Relaxed point defects in InTi3N2 (P63/mmc)

Each is one defect in a periodic cell, named by the atoms that it adds and removes. Nearby atoms may have rearranged, and its site needn't be the most stable one. Unless it was free, the lattice is the bulk crystal's, which may come from another functional.

O in place of one N atom (In18N35OTi54), relaxed in r2SCAN:
108
Lattice="-9.1635 0 0 4.5817 -7.9358 0 0 0 18.8239" pbc="T T T"
Ti -4.58 -7.934 0.002
Ti -1.525 -7.934 0.001
Ti 1.53 -7.934 0.001
Ti -6.107 -5.289 0.002
Ti -3.052 -5.289 0.002
Ti 0.002 -5.289 0.001
Ti -7.634 -2.644 0.001
Ti -4.58 -2.644 0.001
Ti -1.525 -2.644 0.001
N -3.052 -7.053 1.24
N 0.002 -7.052 1.241
N 3.057 -7.053 1.24
N -4.579 -4.407 1.24
N -1.525 -4.407 1.242
N 1.53 -4.407 1.241
N -6.107 -1.762 1.241
N -3.052 -1.762 1.241
N 0.002 -1.762 1.241
Ti -4.579 -6.171 2.305
Ti -1.525 -6.171 2.305
Ti 1.53 -6.171 2.305
Ti -6.106 -3.525 2.305
Ti -3.052 -3.525 2.305
Ti 0.002 -3.526 2.305
Ti -7.634 -0.88 2.305
Ti -4.579 -0.88 2.303
Ti -1.525 -0.88 2.305
In -4.579 -7.934 4.702
In -6.106 -5.29 4.702
In -3.053 -5.289 4.702
In 0.003 -5.289 4.704
In -7.634 -2.644 4.704
In -4.579 -2.641 4.702
In -1.525 -2.644 4.704
In -6.104 0 4.702
In -3.055 0 4.702
Ti -4.579 -6.171 7.1
Ti -1.525 -6.178 7.095
Ti 1.531 -6.178 7.095
Ti -6.1 -3.523 7.095
Ti -3.058 -3.523 7.095
Ti 0.003 -3.526 7.105
Ti -7.628 -0.876 7.095
Ti -4.579 -0.88 7.122
Ti -1.53 -0.876 7.095
N 0.002 -7.05 8.171
N -3.058 -7.05 8.184
N 3.063 -7.05 8.184
N -4.579 -4.414 8.184
N -1.521 -4.405 8.174
N 1.526 -4.406 8.174
N -6.109 -1.763 8.172
N -3.05 -1.763 8.171
N 0.002 -1.766 8.174
Ti -1.537 -7.928 9.419
Ti 1.541 -7.928 9.419
Ti -3.009 -5.264 9.366
Ti 0.002 -5.289 9.423
Ti 3.014 -5.265 9.366
Ti -4.579 -2.657 9.419
Ti -7.634 -2.644 9.423
Ti -1.525 -2.644 9.423
Ti 0.002 -0.048 9.366
O -4.579 -6.171 10.612
N -1.534 -6.165 10.649
N 1.538 -6.165 10.649
N -6.108 -3.536 10.649
N -3.051 -3.536 10.649
N -7.643 -0.876 10.649
N -1.515 -0.876 10.649
N 0.002 -3.526 10.651
N -4.579 -0.881 10.654
Ti 0.002 -7.057 11.718
Ti -1.532 -4.411 11.724
Ti 1.536 -4.412 11.724
Ti -6.103 -1.76 11.718
Ti -3.056 -1.76 11.718
Ti 0.002 -1.755 11.724
Ti -3.036 -7.062 11.759
Ti 3.04 -7.062 11.759
Ti -4.58 -4.389 11.759
In -4.58 -7.935 14.128
In -1.525 -7.935 14.124
In 1.529 -7.935 14.124
In -6.107 -5.289 14.128
In -3.052 -5.289 14.128
In 0.002 -5.29 14.122
In -7.634 -2.644 14.122
In -4.58 -2.644 14.124
In -1.526 -2.644 14.122
Ti -3.052 -7.053 16.522
Ti 0.002 -7.052 16.522
Ti 3.056 -7.053 16.522
Ti -4.58 -4.407 16.522
Ti -1.525 -4.407 16.523
Ti 1.529 -4.407 16.523
Ti -6.107 -1.763 16.522
Ti -3.052 -1.763 16.522
Ti 0.002 -1.763 16.523
N -4.58 -6.171 17.587
N -1.525 -6.171 17.586
N 1.529 -6.171 17.586
N -6.107 -3.526 17.586
N -3.052 -3.526 17.586
N 0.002 -3.526 17.588
N -7.634 -0.881 17.586
N -4.58 -0.88 17.585
N -1.525 -0.881 17.587
